Relaxed structures from a DFT study of the Σ17 (530)[001] symmetric tilt grain boundary in CsCl-type IrAl

They can include metastable forms and reference structures, such as a clean host or a free molecule. Learned potentials proposed many of the starting structures, and made any amorphous part.

One form of the boundary (56 Al and 56 Ir atoms), relaxed in r2SCAN:
112
Lattice="2.9936 0 0 0 17.4555 0 0 0 29.7656" pbc="T T T"
Ir 1.497 6.844 0.336
Al 0 15.534 0.296
Ir 1.497 0.136 0.852
Al 0 8.882 0.881
Al 0 2.211 1.394
Ir 1.497 10.925 1.404
Ir 1.497 4.277 1.884
Al 0 12.97 1.897
Ir 1.497 15.036 2.349
Al 0 6.353 2.379
Ir 1.497 8.404 2.934
Al 0 17.096 2.905
Ir 1.497 1.699 3.388
Al 0 10.418 3.563
Ir 1.497 12.48 3.946
Al 0 3.764 3.964
Ir 1.497 5.854 4.382
Al 0 14.558 4.396
Ir 1.497 16.656 4.942
Al 0 7.911 5.07
Al 0 1.21 5.502
Ir 1.497 9.93 5.578
Ir 1.497 3.165 5.943
Al 0 11.919 6.099
Al 0 5.34 6.418
Ir 1.497 14.16 6.398
Ir 1.497 7.327 6.991
Al 0 16.33 7.065
Al 0 2.516 8.228
Ir 1.497 4.65 8.282
Ir 1.497 11.242 8.286
Al 0 13.415 8.271
Al 0 9.018 8.483
Ir 1.497 0.327 8.913
Ir 1.497 7.13 9.68
Al 0 15.838 9.716
Al 0 5.114 10.188
Ir 1.497 13.768 10.242
Al 0 11.624 10.462
Ir 1.497 2.946 10.57
Al 0 0.918 10.975
Ir 1.497 9.668 11.037
Al 0 7.629 11.594
Ir 1.497 16.314 11.718
Ir 1.497 5.547 12.221
Al 0 14.232 12.242
Al 0 3.46 12.601
Ir 1.497 12.169 12.683
Ir 1.497 1.41 13.141
Al 0 10.124 13.079
Ir 1.497 8.096 13.694
Al 0 16.828 13.712
Al 0 6.041 14.239
Ir 1.497 14.745 14.254
Ir 1.497 3.973 14.703
Al 0 12.66 14.714
Al 0 1.922 15.179
Ir 1.497 10.611 15.219
Ir 1.497 17.32 15.735
Al 0 8.573 15.764
Ir 1.497 6.53 16.287
Al 0 15.245 16.276
Al 0 4.486 16.78
Ir 1.497 13.179 16.766
Ir 1.497 2.419 17.232
Al 0 11.103 17.262
Al 0 0.36 17.788
Ir 1.497 9.051 17.817
Ir 1.497 15.756 18.271
Al 0 7.037 18.445
Ir 1.497 4.976 18.829
Al 0 13.691 18.847
Al 0 2.897 19.278
Ir 1.497 11.601 19.265
Ir 1.497 0.8 19.825
Al 0 9.544 19.953
Al 0 16.245 20.384
Ir 1.497 7.526 20.461
Ir 1.497 14.291 20.826
Al 0 5.537 20.982
Ir 1.497 3.295 21.281
Al 0 12.115 21.3
Al 0 1.126 21.947
Ir 1.497 10.129 21.874
Al 0 14.939 23.111
Al 0 4.04 23.154
Ir 1.497 6.213 23.169
Ir 1.497 12.805 23.165
Al 0 8.437 23.365
Ir 1.497 17.129 23.796
Al 0 1.618 24.599
Ir 1.497 10.326 24.563
Ir 1.497 3.687 25.125
Al 0 12.342 25.071
Al 0 5.832 25.345
Ir 1.497 14.509 25.453
Ir 1.497 7.788 25.919
Al 0 16.537 25.858
Al 0 9.826 26.477
Ir 1.497 1.142 26.601
Al 0 3.223 27.125
Ir 1.497 11.909 27.103
Al 0 13.995 27.484
Ir 1.497 5.287 27.566
Al 0 7.332 27.962
Ir 1.497 16.046 28.023
Al 0 0.628 28.595
Ir 1.497 9.36 28.577
Ir 1.497 2.711 29.137
Al 0 11.414 29.122
Al 0 4.795 29.597
Ir 1.497 13.483 29.586

One form of the boundary (56 Al and 56 Ir atoms), relaxed in r2SCAN:
112
Lattice="2.9936 0 0 0 17.4555 0 0 0 29.7656" pbc="T T T"
Ir 0 4.277 0.2
Al 1.497 12.969 0.214
Al 1.497 6.352 0.695
Ir 0 15.036 0.666
Al 1.497 17.096 1.222
Ir 0 8.404 1.251
Ir 0 1.699 1.705
Al 1.497 10.418 1.879
Al 1.497 3.764 2.281
Ir 0 12.48 2.263
Ir 0 5.854 2.699
Al 1.497 14.558 2.712
Ir 0 16.656 3.259
Al 1.497 7.911 3.386
Al 1.497 1.21 3.818
Ir 0 9.93 3.895
Ir 0 3.164 4.26
Al 1.497 11.919 4.416
Al 1.497 5.34 4.734
Ir 0 14.16 4.715
Ir 0 7.327 5.307
Al 1.497 16.33 5.381
Al 1.497 2.517 6.545
Ir 0 4.65 6.598
Ir 0 11.243 6.603
Al 1.497 13.416 6.588
Al 1.497 9.019 6.799
Ir 0 0.327 7.229
Ir 0 7.13 7.996
Al 1.497 15.838 8.032
Al 1.497 5.114 8.505
Ir 0 13.768 8.559
Al 1.497 11.624 8.779
Ir 0 2.947 8.887
Al 1.497 0.918 9.292
Ir 0 9.668 9.353
Al 1.497 7.63 9.911
Ir 0 16.314 10.035
Ir 0 5.547 10.537
Al 1.497 14.233 10.559
Al 1.497 3.46 10.918
Ir 0 12.169 11
Al 1.497 10.124 11.396
Ir 0 1.41 11.457
Ir 0 8.096 12.011
Al 1.497 16.828 12.029
Al 1.497 6.042 12.556
Ir 0 14.745 12.57
Ir 0 3.973 13.02
Al 1.497 12.661 13.031
Al 1.497 1.922 13.496
Ir 0 10.611 13.535
Al 1.497 8.573 14.08
Ir 0 17.32 14.051
Ir 0 6.531 14.603
Al 1.497 15.245 14.593
Al 1.497 4.486 15.097
Ir 0 13.179 15.083
Ir 0 2.42 15.548
Al 1.497 11.103 15.578
Al 1.497 0.36 16.105
Ir 0 9.051 16.134
Ir 0 15.756 16.588
Al 1.497 7.037 16.762
Ir 0 4.976 17.146
Al 1.497 13.691 17.164
Al 1.497 2.897 17.595
Ir 0 11.601 17.582
Ir 0 0.8 18.142
Al 1.497 9.544 18.269
Al 1.497 16.245 18.701
Ir 0 7.526 18.778
Ir 0 14.291 19.143
Al 1.497 5.537 19.299
Ir 0 3.295 19.598
Al 1.497 12.115 19.617
Ir 0 10.129 20.19
Al 1.497 1.126 20.264
Al 1.497 14.939 21.428
Al 1.497 4.04 21.47
Ir 0 6.213 21.486
Ir 0 12.805 21.481
Al 1.497 8.437 21.682
Ir 0 17.128 22.112
Al 1.497 1.618 22.915
Ir 0 10.326 22.879
Ir 0 3.687 23.442
Al 1.497 12.342 23.388
Al 1.497 5.831 23.662
Ir 0 14.509 23.77
Ir 0 7.787 24.236
Al 1.497 16.537 24.175
Al 1.497 9.826 24.793
Ir 0 1.142 24.918
Al 1.497 3.223 25.441
Ir 0 11.909 25.42
Al 1.497 13.995 25.8
Ir 0 5.287 25.882
Al 1.497 7.331 26.278
Ir 0 16.045 26.34
Al 1.497 0.627 26.911
Ir 0 9.36 26.894
Al 1.497 11.414 27.439
Ir 0 2.71 27.453
Al 1.497 4.795 27.913
Ir 0 13.482 27.903
Ir 0 6.844 28.418
Al 1.497 15.534 28.379
Ir 0 0.135 28.934
Al 1.497 8.882 28.963
Al 1.497 2.21 29.476
Ir 0 10.925 29.486

One form of the boundary (112 Al and 112 Ir atoms), relaxed in r2SCAN:
224
Lattice="5.9872 0 0 2.9936 17.4555 0 0 0 29.751" pbc="T T T"
Ir 3.035 6.416 0.302
Ir 6.032 6.422 0.315
Al 4.534 15.15 0.346
Al 7.527 15.148 0.346
Al 1.543 8.48 0.831
Al 4.535 8.481 0.826
Ir 3.04 17.2 0.916
Ir 6.033 17.205 0.914
Ir 3.037 10.519 1.383
Ir 6.03 10.507 1.382
Al 1.542 1.792 1.466
Al 4.534 1.785 1.495
Ir 6.03 3.841 1.893
Ir 3.034 3.855 1.91
Al 4.533 12.569 1.921
Al 7.523 12.572 1.919
Al 1.535 5.92 2.339
Al 4.536 5.921 2.337
Ir 3.04 14.651 2.367
Ir 6.031 14.653 2.374
Ir 3.046 7.997 2.855
Ir 6.03 7.989 2.877
Al 4.559 16.728 3.013
Al 7.522 16.711 3.015
Ir 3.033 1.306 3.504
Ir 6.036 1.311 3.501
Al 4.534 10.032 3.549
Al 7.521 10.036 3.54
Ir 6.026 12.037 3.917
Ir 3.027 12.078 3.927
Al 4.526 3.314 4.044
Al 1.534 3.297 4.054
Ir 3.034 5.45 4.34
Ir 6.026 5.442 4.352
Al 4.51 14.18 4.395
Al 7.53 14.202 4.396
Al 1.568 7.536 4.891
Al 4.561 7.516 4.953
Ir 6.024 16.19 5.024
Ir 3.067 16.256 4.975
Al 4.531 0.763 5.596
Ir 3.053 9.585 5.565
Ir 6.017 9.455 5.651
Ir 2.996 2.755 6.141
Ir 6.016 2.791 6.156
Al 7.511 11.533 6.198
Al 4.5 11.564 6.172
Al 1.545 4.963 6.318
Al 4.481 4.969 6.329
Ir 6.001 13.575 6.264
Ir 2.996 13.669 6.345
Al 1.646 0.494 6.505
Ir 3.02 7.082 6.828
Al 6.426 7.366 7.258
Al 8.557 16.075 7.326
Ir 5.968 15.811 7.737
Al 4.336 9.233 8.062
Ir 5.979 4.954 8.233
Al 4.501 13.728 8.244
Ir 2.985 4.862 8.308
Al 7.429 13.663 8.259
Al 4.477 2.822 8.381
Al 1.464 2.853 8.412
Ir 2.988 11.525 8.446
Ir 5.944 11.487 8.428
Ir 5.955 0.752 8.912
Ir 2.933 0.866 8.999
Al 7.456 9.507 8.987
Ir 2.96 7.483 9.545
Ir 5.916 7.541 9.605
Al 4.425 16.265 9.612
Al 7.41 16.281 9.678
Al 1.454 5.493 10.176
Al 4.469 5.469 10.182
Ir 2.954 14.198 10.218
Ir 5.948 14.199 10.233
Al 4.459 12.047 10.519
Al 7.442 12.06 10.537
Ir 5.949 3.346 10.63
Ir 2.955 3.349 10.674
Al 1.453 1.322 11.021
Al 4.45 1.33 11.029
Ir 2.956 10.056 11.073
Ir 5.938 10.052 11.079
Al 1.463 8.001 11.559
Al 4.42 8.017 11.562
Ir 2.95 16.745 11.687
Ir 5.935 16.746 11.715
Ir 2.949 5.946 12.202
Ir 5.942 5.937 12.207
Al 4.442 14.668 12.231
Al 7.448 14.671 12.235
Al 1.455 3.862 12.656
Al 4.448 3.861 12.658
Ir 2.954 12.589 12.678
Ir 5.944 12.605 12.663
Al 4.449 10.539 13.109
Al 7.438 10.532 13.08
Ir 2.949 1.804 13.199
Ir 5.944 1.806 13.184
Ir 2.947 8.495 13.662
Ir 5.942 8.49 13.657
Al 4.442 17.229 13.746
Al 7.44 17.228 13.74
Al 1.454 6.439 14.229
Al 4.446 6.44 14.228
Ir 2.952 15.174 14.255
Ir 5.941 15.164 14.268
Ir 2.952 4.376 14.728
Ir 5.945 4.371 14.724
Al 4.447 13.103 14.726
Al 7.442 13.102 14.721
Al 1.453 2.307 15.222
Al 4.446 2.306 15.221
Ir 2.948 11.033 15.191
Ir 5.946 11.04 15.178
Al 4.446 8.975 15.702
Al 7.438 8.976 15.707
Ir 2.947 0.251 15.79
Ir 5.941 0.255 15.791
Ir 2.951 6.948 16.257
Ir 5.944 6.936 16.258
Al 7.439 15.664 16.341
Al 4.447 15.67 16.37
Al 1.458 4.883 16.794
Al 4.448 4.886 16.797
Ir 2.951 13.615 16.768
Ir 5.947 13.6 16.785
Ir 2.95 2.802 17.249
Ir 5.941 2.804 17.243
Al 4.445 11.535 17.212
Al 7.446 11.536 17.214
Ir 5.935 9.459 17.73
Ir 2.951 9.466 17.753
Al 1.459 0.745 17.891
Al 4.422 0.728 17.889
Al 1.46 7.42 18.416
Al 4.446 7.424 18.424
Ir 2.945 16.144 18.377
Ir 5.948 16.149 18.38
Ir 2.955 5.418 18.792
Ir 5.954 5.378 18.803
Al 4.455 14.141 18.919
Al 7.447 14.159 18.93
Ir 2.955 12.013 19.227
Ir 5.946 12.006 19.216
Al 1.451 3.253 19.272
Al 4.471 3.275 19.27
Al 4.42 9.94 19.829
Al 7.413 9.919 19.766
Ir 5.914 1.2 19.85
Ir 2.956 1.265 19.899
Ir 5.928 7.871 20.44
Ir 2.964 8.001 20.526
Al 4.45 16.692 20.471
Al 4.481 5.892 21.048
Ir 2.965 14.664 21.031
Ir 5.985 14.7 21.017
Ir 2.98 3.881 21.139
Al 1.47 5.923 21.074
Ir 5.985 3.787 21.221
Al 4.499 12.486 21.204
Al 7.436 12.493 21.193
Al 7.335 16.961 21.38
Ir 5.961 10.373 21.703
Al 2.555 10.09 22.134
Al 0.424 1.38 22.202
Ir 3.013 1.645 22.613
Al 4.645 8.223 22.937
Al 4.48 3.728 23.119
Al 1.552 3.793 23.134
Ir 3.001 12.502 23.109
Ir 5.996 12.593 23.183
Ir 5.992 5.93 23.321
Ir 3.037 5.969 23.303
Al 4.504 14.634 23.257
Al 7.517 14.603 23.288
Ir 3.026 16.704 23.787
Al 1.525 7.948 23.862
Ir 6.048 16.59 23.874
Ir 6.021 9.973 24.42
Al 4.556 1.191 24.488
Ir 3.065 9.914 24.48
Al 1.571 1.174 24.554
Ir 3.032 3.257 25.108
Ir 6.027 3.258 25.094
Al 4.512 11.987 25.058
Al 7.527 11.962 25.052
Al 1.539 5.396 25.412
Al 4.522 5.409 25.395
Ir 3.032 14.11 25.506
Ir 6.026 14.107 25.549
Ir 6.024 7.399 25.948
Al 4.531 16.126 25.905
Al 7.527 16.134 25.897
Ir 3.042 7.404 25.954
Al 4.561 9.438 26.438
Al 7.518 9.454 26.434
Ir 3.046 0.71 26.591
Ir 6.03 0.711 26.563
Al 1.533 2.784 27.11
Al 4.538 2.787 27.106
Ir 3.039 11.518 27.082
Ir 6.032 11.51 27.077
Ir 3.036 4.85 27.538
Al 4.533 13.595 27.533
Al 7.525 13.593 27.531
Ir 6.027 4.866 27.553
Al 1.542 6.923 27.955
Al 4.531 6.916 27.984
Ir 3.037 15.65 28.059
Ir 6.032 15.652 28.075
Ir 3.039 8.965 28.532
Ir 6.034 8.96 28.537
Al 1.54 0.227 28.615
Al 4.539 0.227 28.621
Ir 3.039 2.291 29.143
Ir 6.029 2.282 29.131
Al 4.535 11.015 29.103
Al 7.527 11.017 29.104
Al 1.538 4.353 29.597
Al 4.534 4.352 29.601
Ir 3.036 13.085 29.599
Ir 6.029 13.08 29.604

One form of the boundary (56 Al and 56 Ir atoms), relaxed in r2SCAN:
112
Lattice="2.9936 0 0 0 17.4555 0 0 0 29.5928" pbc="T T T"
Ir 0 8.077 0.276
Al 1.497 16.826 0.251
Ir 0 1.416 0.698
Al 1.497 10.103 0.928
Al 1.497 3.459 1.243
Ir 0 12.171 1.379
Ir 0 5.521 1.677
Al 1.497 14.236 1.821
Al 1.497 7.588 2.342
Ir 0 16.305 2.287
Al 1.497 0.949 2.779
Ir 0 9.626 2.969
Ir 0 2.962 3.269
Al 1.497 11.587 3.524
Al 1.497 5.058 3.71
Ir 0 13.73 3.832
Ir 0 7.064 4.243
Al 1.497 15.823 4.365
Ir 0 0.482 4.819
Al 1.497 8.933 5.401
Ir 0 4.622 5.635
Al 1.497 2.545 5.705
Ir 0 11.171 5.68
Al 1.497 13.27 5.798
Ir 0 15.165 6.426
Al 1.497 17.149 6.721
Ir 0 7.293 6.937
Al 1.497 5.342 7.506
Al 1.497 11.679 7.823
Ir 0 3.262 8.044
Ir 0 9.807 8.368
Al 1.497 1.383 8.615
Al 1.497 14.55 8.836
Ir 0 16.741 8.834
Al 1.497 7.842 8.886
Ir 0 5.855 9.576
Ir 0 12.546 9.754
Al 1.497 3.809 10.028
Al 1.497 10.446 10.342
Ir 0 1.736 10.591
Al 1.497 17.066 10.915
Ir 0 8.4 11.001
Ir 0 15.031 11.326
Al 1.497 6.367 11.576
Al 1.497 12.999 11.834
Ir 0 4.295 12.092
Ir 0 10.948 12.435
Al 1.497 2.226 12.581
Ir 0 0.139 12.999
Al 1.497 8.903 13.022
Al 1.497 15.517 13.39
Ir 0 6.851 13.62
Ir 0 13.494 13.936
Al 1.497 4.808 14.133
Al 1.497 11.44 14.466
Ir 0 2.72 14.588
Al 1.497 0.629 15.047
Ir 0 9.379 15.073
Ir 0 16.04 15.495
Al 1.497 7.352 15.724
Al 1.497 13.996 16.04
Ir 0 5.285 16.176
Ir 0 11.934 16.473
Al 1.497 3.219 16.617
Ir 0 1.15 17.083
Al 1.497 9.867 17.138
Al 1.497 16.507 17.576
Ir 0 7.83 17.765
Ir 0 14.493 18.066
Al 1.497 5.869 18.32
Al 1.497 12.397 18.506
Ir 0 3.726 18.628
Ir 0 10.392 19.039
Al 1.497 1.632 19.161
Ir 0 16.974 19.615
Al 1.497 8.522 20.198
Ir 0 12.833 20.431
Ir 0 6.284 20.477
Al 1.497 14.911 20.502
Al 1.497 4.185 20.594
Ir 0 2.29 21.223
Al 1.497 0.307 21.518
Ir 0 10.162 21.733
Al 1.497 12.114 22.302
Al 1.497 5.776 22.62
Ir 0 14.193 22.841
Ir 0 7.648 23.164
Al 1.497 16.073 23.412
Ir 0 0.715 23.631
Al 1.497 2.905 23.632
Al 1.497 9.613 23.682
Ir 0 11.6 24.372
Ir 0 4.909 24.551
Al 1.497 13.646 24.824
Al 1.497 7.01 25.138
Ir 0 15.72 25.388
Al 1.497 0.39 25.711
Ir 0 9.055 25.797
Ir 0 2.425 26.123
Al 1.497 11.088 26.373
Al 1.497 4.456 26.63
Ir 0 13.161 26.888
Ir 0 6.508 27.231
Al 1.497 15.23 27.377
Al 1.497 8.552 27.819
Ir 0 17.316 27.795
Al 1.497 1.938 28.187
Ir 0 10.605 28.416
Ir 0 3.961 28.733
Al 1.497 12.647 28.93
Al 1.497 6.016 29.262
Ir 0 14.735 29.385

The cleaved cell (56 Al and 56 Ir atoms), relaxed in r2SCAN:
112
Lattice="2.9936 0 0 0 17.4555 0 0 0 42.5928" pbc="T T F"
Al 1.498 15.84 7.03
Ir 0.001 7.336 7.217
Al 1.498 5.326 7.391
Ir 0.001 13.968 7.576
Al 1.498 11.9 7.82
Ir 0.001 3.375 8.084
Al 1.498 1.347 8.333
Ir 0.001 9.969 8.539
Ir 0.001 16.736 8.902
Al 1.498 7.948 9.06
Al 1.498 14.559 9.497
Ir 0.001 5.881 9.635
Al 1.498 3.814 10.024
Ir 0.001 12.505 10.066
Al 1.498 10.447 10.49
Ir 0.001 1.729 10.557
Al 1.498 17.146 10.984
Ir 0.001 8.396 11.164
Ir 0.001 15.097 11.539
Al 1.498 6.354 11.628
Ir 0.001 4.295 12.122
Al 1.498 13.011 12.052
Al 1.498 2.233 12.565
Ir 0.001 10.951 12.602
Ir 0.001 0.171 13.088
Al 1.498 8.897 13.162
Al 1.498 15.575 13.59
Ir 0.001 6.837 13.72
Ir 0.001 13.529 14.107
Al 1.498 4.802 14.185
Ir 0.001 2.733 14.632
Al 1.498 11.453 14.614
Al 1.498 0.675 15.135
Ir 0.001 9.387 15.197
Ir 0.001 16.084 15.638
Al 1.498 7.35 15.816
Al 1.498 14.025 16.196
Ir 0.001 5.285 16.255
Ir 0.001 11.951 16.612
Al 1.498 3.234 16.681
Ir 0.001 1.183 17.179
Al 1.498 9.875 17.262
Al 1.498 16.547 17.709
Ir 0.001 7.839 17.856
Ir 0.001 14.525 18.203
Al 1.498 5.878 18.402
Al 1.498 12.415 18.638
Ir 0.001 3.743 18.714
Ir 0.001 10.404 19.162
Al 1.498 1.659 19.262
Ir 0.001 17.007 19.737
Al 1.498 8.534 20.316
Ir 0.001 6.309 20.565
Ir 0.001 12.857 20.553
Al 1.498 14.938 20.63
Al 1.498 4.21 20.68
Ir 0.001 2.318 21.322
Al 1.498 0.343 21.641
Ir 0.001 10.19 21.847
Al 1.498 12.146 22.419
Al 1.498 5.793 22.715
Ir 0.001 14.232 22.957
Ir 0.001 7.668 23.26
Al 1.498 16.109 23.542
Ir 0.001 0.75 23.749
Al 1.498 2.936 23.744
Al 1.498 9.638 23.79
Ir 0.001 11.635 24.48
Ir 0.001 4.933 24.654
Al 1.498 13.684 24.941
Al 1.498 7.031 25.241
Ir 0.001 15.753 25.517
Al 1.498 0.413 25.843
Ir 0.001 9.08 25.891
Ir 0.001 2.445 26.234
Al 1.498 11.123 26.466
Al 1.498 4.485 26.728
Ir 0.001 13.199 27.001
Ir 0.001 6.533 27.332
Al 1.498 15.265 27.522
Al 1.498 8.573 27.922
Ir 0.001 17.344 27.934
Al 1.498 1.959 28.312
Ir 0.001 10.638 28.491
Ir 0.001 3.988 28.819
Al 1.498 12.698 29.03
Al 1.498 6.044 29.377
Ir 0.001 14.763 29.531
Ir 0.001 8.089 29.962
Al 1.498 16.852 30.004
Ir 0.001 1.455 30.418
Al 1.498 10.131 30.547
Al 1.498 3.502 30.913
Ir 0.001 12.227 31.066
Ir 0.001 5.541 31.384
Al 1.498 14.289 31.626
Ir 0.001 16.337 32.019
Al 1.498 7.583 32.073
Al 1.498 0.973 32.52
Ir 0.001 9.639 32.527
Ir 0.001 3.034 32.913
Al 1.498 11.695 33.104
Al 1.498 5.093 33.484
Ir 0.001 13.887 33.701
Ir 0.001 7.11 34.031
Al 1.498 15.962 34.244
Ir 0.001 0.537 34.469
Al 1.498 9.03 34.769
Ir 0.001 11.102 35.022
Al 1.498 2.489 35.152
Ir 0.001 4.497 35.337
Al 1.498 12.978 35.563

The cleaved cell (56 Al and 56 Ir atoms), relaxed in r2SCAN:
112
Lattice="2.9936 0 0 0 17.4555 0 0 0 42.5928" pbc="T T F"
Al 1.498 11.678 7.055
Ir 0.001 3.201 7.221
Al 1.498 1.19 7.391
Ir 0.001 9.811 7.615
Al 1.498 7.751 7.863
Ir 0.001 16.681 8.073
Al 1.498 14.65 8.334
Ir 0.001 5.839 8.598
Ir 0.001 12.585 8.914
Al 1.498 3.818 9.07
Al 1.498 10.405 9.531
Ir 0.001 1.739 9.621
Al 1.498 17.12 10.01
Ir 0.001 8.357 10.122
Al 1.498 6.31 10.565
Ir 0.001 15.034 10.552
Al 1.498 12.996 11.003
Ir 0.001 4.262 11.183
Al 1.498 2.21 11.6
Ir 0.001 10.94 11.565
Ir 0.001 0.142 12.098
Al 1.498 8.849 12.112
Al 1.498 15.533 12.568
Ir 0.001 6.81 12.692
Ir 0.001 13.482 13.094
Al 1.498 4.778 13.199
Al 1.498 11.414 13.597
Ir 0.001 2.692 13.672
Al 1.498 0.633 14.144
Ir 0.001 9.354 14.168
Ir 0.001 16.04 14.631
Al 1.498 7.317 14.787
Al 1.498 13.986 15.177
Ir 0.001 5.256 15.259
Ir 0.001 11.913 15.595
Al 1.498 3.198 15.693
Ir 0.001 1.135 16.194
Al 1.498 9.836 16.235
Al 1.498 16.502 16.704
Ir 0.001 7.801 16.846
Ir 0.001 14.482 17.193
Al 1.498 5.843 17.4
Al 1.498 12.374 17.621
Ir 0.001 3.705 17.719
Ir 0.001 10.365 18.14
Al 1.498 1.617 18.265
Ir 0.001 16.961 18.74
Al 1.498 8.494 19.289
Ir 0.001 12.812 19.54
Ir 0.001 6.263 19.57
Al 1.498 14.894 19.616
Al 1.498 4.168 19.68
Ir 0.001 2.276 20.323
Al 1.498 0.3 20.639
Ir 0.001 10.141 20.831
Al 1.498 12.098 21.402
Al 1.498 5.74 21.721
Ir 0.001 14.187 21.947
Ir 0.001 7.617 22.256
Al 1.498 16.065 22.535
Al 1.498 2.892 22.738
Ir 0.001 0.711 22.754
Al 1.498 9.587 22.772
Ir 0.001 11.586 23.462
Ir 0.001 4.879 23.664
Al 1.498 13.638 23.927
Al 1.498 6.976 24.238
Ir 0.001 15.71 24.511
Al 1.498 0.375 24.842
Ir 0.001 9.026 24.877
Ir 0.001 2.401 25.269
Al 1.498 11.072 25.441
Al 1.498 4.431 25.746
Ir 0.001 13.15 25.987
Ir 0.001 6.47 26.336
Al 1.498 15.218 26.507
Al 1.498 8.514 26.89
Ir 0.001 17.298 26.934
Al 1.498 1.914 27.332
Ir 0.001 10.581 27.461
Ir 0.001 3.942 27.874
Al 1.498 12.647 28.014
Al 1.498 5.98 28.397
Ir 0.001 14.725 28.52
Ir 0.001 8.026 28.928
Al 1.498 16.807 28.99
Ir 0.001 1.395 29.439
Al 1.498 10.09 29.497
Al 1.498 3.44 29.959
Ir 0.001 12.15 30.027
Ir 0.001 5.489 30.456
Al 1.498 14.212 30.578
Al 1.498 7.545 31.002
Ir 0.001 16.309 31.038
Ir 0.001 9.594 31.484
Al 1.498 0.91 31.555
Ir 0.001 2.936 31.988
Al 1.498 11.649 32.145
Ir 0.001 13.714 32.549
Al 1.498 5.007 32.552
Ir 0.001 7.071 32.979
Al 1.498 15.774 33.09
Ir 0.001 0.486 33.646
Al 1.498 9.155 33.586
Ir 0.001 11.188 34.097
Al 1.498 2.54 34.215
Ir 0.001 4.557 34.49
Al 1.498 13.122 34.81
Ir 0.001 15.196 35.018
Al 1.498 6.496 35.212
Ir 0.001 8.5 35.411
Al 1.498 17.075 35.537
